Relaxed structures: Im-3m Na(111) on P-31c Ti6O(0001)

3 cells of Na(111) on 4 of Ti6O(0001), with [1-21] along [11-20]; the film is strained by −0.5% and −0.5% in the plane and +0.6% along its normal. The learned potential PET-MAD placed the film on the substrate, for up to three pairs of terminations. DFT then relaxed up to 6 Å on each side of the interface, with the rest of the substrate held and the rest of the film rigid, and the same atoms of each slab alone.

The interface (Na30O12Ti72), relaxed in r2SCAN+rVV10:
114
Lattice="10.1944 0 0 -5.0972 8.8286 0 0 0 38.4" pbc="T T F"
O 2.544 1.468 6.732
O 7.641 1.468 6.732
O -0.004 5.883 6.732
O 5.093 5.883 6.732
Ti 3.371 0.051 7.738
Ti 8.468 0.051 7.738
Ti 0.902 1.464 7.737
Ti 5.999 1.464 7.737
Ti 3.365 2.892 7.74
Ti 8.462 2.892 7.74
Ti 0.822 4.465 7.738
Ti 5.919 4.465 7.738
Ti -1.647 5.879 7.737
Ti 3.45 5.879 7.737
Ti 0.816 7.306 7.74
Ti 5.914 7.306 7.74
Ti -0.844 1.482 9.966
Ti 4.253 1.482 9.966
Ti 1.679 2.94 9.963
Ti 6.776 2.94 9.963
Ti -0.842 4.396 9.965
Ti 4.255 4.396 9.965
Ti -3.393 5.896 9.966
Ti 1.704 5.896 9.966
Ti -0.869 7.355 9.963
Ti 4.228 7.355 9.963
Ti -3.391 8.81 9.965
Ti 1.707 8.81 9.965
O -0.001 2.943 11.18
O 5.096 2.943 11.18
O -2.55 7.358 11.18
O 2.547 7.358 11.18
Ti 0.835 1.484 12.416
Ti 5.932 1.484 12.416
Ti -1.681 2.949 12.416
Ti 3.416 2.949 12.416
Ti 0.846 4.395 12.416
Ti 5.943 4.395 12.416
Ti -1.714 5.899 12.416
Ti 3.383 5.899 12.416
Ti -4.229 7.364 12.416
Ti 0.868 7.364 12.416
Ti -1.703 8.809 12.416
Ti 3.394 8.809 12.416
Ti 1.706 0.019 14.662
Ti 6.806 0.019 14.66
Ti 4.232 1.468 14.661
Ti 9.33 1.469 14.662
Ti 1.714 2.931 14.662
Ti 6.811 2.929 14.662
Ti -0.844 4.437 14.661
Ti 4.259 4.435 14.657
Ti 1.684 5.878 14.664
Ti 6.782 5.885 14.664
Ti -0.829 7.346 14.661
Ti 4.265 7.345 14.663
O 2.552 1.472 15.892
O 7.646 1.472 15.893
O 0.004 5.887 15.895
O 5.101 5.883 15.893
Ti 3.389 0.016 17.128
Ti 8.489 0.024 17.133
Ti 0.885 1.471 17.143
Ti 5.968 1.463 17.141
Ti 3.386 2.929 17.129
Ti 8.479 2.924 17.13
Ti 0.829 4.426 17.142
Ti 5.95 4.433 17.135
Ti -1.674 5.898 17.132
Ti 3.42 5.88 17.127
Ti 0.85 7.333 17.138
Ti 5.925 7.33 17.148
Ti -0.825 1.485 19.311
Ti 4.219 1.475 19.318
Ti 6.796 2.934 19.333
Ti 1.712 2.955 19.343
Ti -0.889 4.411 19.324
Ti 4.263 4.423 19.308
Ti -3.372 5.88 19.343
Ti 1.715 5.867 19.331
Ti -0.835 7.377 19.315
Ti 4.205 7.367 19.327
Ti -3.398 8.803 19.331
Ti 1.706 8.82 19.341
Na 2.344 1.279 22.227
Na 5.683 1.381 22.188
Na 7.435 4.222 22.236
Na 0.581 4.322 22.195
Na 2.341 7.165 22.235
Na 5.687 7.266 22.195
Na 9.004 1.248 22.319
Na 3.903 4.194 22.311
Na -1.186 7.133 22.323
Na 0.608 2.407 25.054
Na 5.676 5.354 25.055
Na 0.597 8.32 25.055
Na 7.388 2.425 25.83
Na 2.271 5.363 25.829
Na -2.814 8.291 25.831
Na 3.983 2.421 27.076
Na -1.115 5.364 27.076
Na 3.983 8.306 27.076
Na 0.584 2.421 28.332
Na 5.681 5.364 28.332
Na 0.584 8.307 28.332
Na 7.382 2.422 29.625
Na 2.285 5.364 29.625
Na -2.812 8.307 29.625
Na 3.99 2.423 30.619
Na -1.108 5.366 30.619
Na 3.99 8.309 30.619
Na 0.594 2.428 31.825
Na 5.691 5.371 31.825
Na 0.594 8.314 31.825

The strained slab of Im-3m Na(111) alone (Na30), relaxed in r2SCAN+rVV10:
30
Lattice="10.1944 0 0 -5.0972 8.8286 0 0 0 24" pbc="T T F"
Na 0.579 2.424 6.699
Na 5.689 5.36 6.693
Na 0.568 8.285 6.699
Na 7.369 2.405 7.977
Na 2.279 5.357 7.991
Na -2.829 8.308 7.998
Na 3.973 2.414 8.894
Na -1.127 5.358 8.89
Na 3.972 8.298 8.89
Na 0.575 2.411 10.226
Na 5.673 5.354 10.224
Na 0.571 8.299 10.226
Na 7.372 2.407 11.514
Na 2.275 5.356 11.517
Na -2.822 8.296 11.524
Na 3.976 2.41 12.559
Na -1.121 5.353 12.559
Na 3.976 8.296 12.559
Na 0.578 2.41 13.814
Na 5.675 5.353 13.814
Na 0.578 8.296 13.814
Na 7.376 2.411 15.108
Na 2.278 5.354 15.108
Na -2.819 8.296 15.108
Na 3.983 2.412 16.101
Na -1.114 5.355 16.101
Na 3.983 8.298 16.101
Na 0.588 2.417 17.307
Na 5.685 5.36 17.307
Na 0.588 8.303 17.307

The interface (Na30O12Ti72), relaxed in r2SCAN+rVV10:
114
Lattice="10.1944 0 0 -5.0972 8.8286 0 0 0 38.4" pbc="T T F"
Ti 0.836 1.463 7.076
Ti 5.933 1.463 7.076
Ti -1.696 2.943 7.076
Ti 3.401 2.943 7.076
Ti 0.849 4.397 7.075
Ti 5.946 4.397 7.075
Ti -1.713 5.878 7.076
Ti 3.385 5.878 7.076
Ti -4.245 7.357 7.076
Ti 0.852 7.357 7.076
Ti -1.699 8.811 7.075
Ti 3.398 8.811 7.075
Ti 1.709 0.014 9.27
Ti 6.806 0.014 9.27
Ti 4.223 1.467 9.267
Ti 9.321 1.467 9.267
Ti 1.707 2.921 9.27
Ti 6.804 2.921 9.27
Ti -0.84 4.428 9.27
Ti 4.257 4.428 9.27
Ti 1.675 5.881 9.267
Ti 6.772 5.881 9.267
Ti -0.842 7.336 9.27
Ti 4.256 7.336 9.27
O 2.548 1.472 10.479
O 7.645 1.472 10.479
O -0.001 5.886 10.479
O 5.096 5.886 10.479
Ti 3.394 0.019 11.714
Ti 8.492 0.019 11.714
Ti 0.868 1.465 11.714
Ti 5.965 1.465 11.714
Ti 3.383 2.93 11.714
Ti 8.481 2.93 11.714
Ti 0.846 4.433 11.714
Ti 5.943 4.433 11.714
Ti -1.681 5.879 11.714
Ti 3.417 5.879 11.714
Ti 0.835 7.345 11.714
Ti 5.932 7.345 11.714
Ti -0.835 1.484 13.959
Ti 4.262 1.484 13.959
Ti 1.681 2.949 13.959
Ti 6.778 2.949 13.959
Ti -0.846 4.395 13.959
Ti 4.251 4.395 13.959
Ti -3.383 5.899 13.959
Ti 1.714 5.899 13.959
Ti -0.868 7.364 13.959
Ti 4.229 7.364 13.959
Ti -3.394 8.809 13.959
Ti 1.703 8.809 13.959
O -0.005 2.939 15.192
O 5.095 2.941 15.193
O -2.552 7.359 15.192
O 2.55 7.356 15.192
Ti 0.833 1.49 16.436
Ti 5.929 1.49 16.436
Ti -1.682 2.921 16.447
Ti 3.422 2.94 16.439
Ti 0.829 4.401 16.415
Ti 5.939 4.384 16.435
Ti -1.695 5.905 16.413
Ti 3.402 5.908 16.441
Ti 0.866 7.339 16.418
Ti -4.225 7.353 16.441
Ti -1.722 8.815 16.442
Ti 3.39 8.799 16.439
Ti 6.799 0.014 18.596
Ti 1.707 2.929 18.6
Ti -0.832 4.454 18.639
Ti 4.287 4.455 18.648
Ti 1.656 5.878 18.641
Ti 6.783 5.878 18.597
Ti -0.827 7.319 18.641
Ti 1.702 0.059 18.653
Ti 9.29 1.441 18.659
Ti 4.189 1.48 18.656
Ti 6.809 2.884 18.656
Ti 4.296 7.318 18.663
O 7.623 1.429 19.717
O 2.519 1.506 19.715
O -0.001 5.884 19.657
O 5.143 5.879 19.715
Na 3.329 0.06 21.358
Na 8.458 2.849 21.363
Na 3.49 5.872 21.36
Na 6.878 0.138 21.618
Na 1.787 2.783 21.625
Na 6.621 5.846 21.62
Na -0.002 5.874 21.922
Na 5.095 2.907 22.977
Na 5.092 8.797 22.989
Na -1.562 3.149 24.565
Na 3.081 5.81 24.564
Na -1.544 8.508 24.56
Na 6.896 0.112 25.418
Na 1.787 2.694 25.436
Na 6.582 5.826 25.423
Na 5.088 2.877 26.746
Na -0.009 5.819 26.746
Na 5.088 8.762 26.746
Na 8.486 2.876 28.002
Na 3.389 5.819 28.002
Na -1.708 8.762 28.002
Na 1.691 2.877 29.295
Na 6.788 5.82 29.295
Na 1.691 8.763 29.295
Na 5.093 2.881 30.289
Na -0.004 5.824 30.289
Na 5.093 8.767 30.289
Na 8.497 2.881 31.494
Na 3.4 5.824 31.494
Na -1.697 8.767 31.494
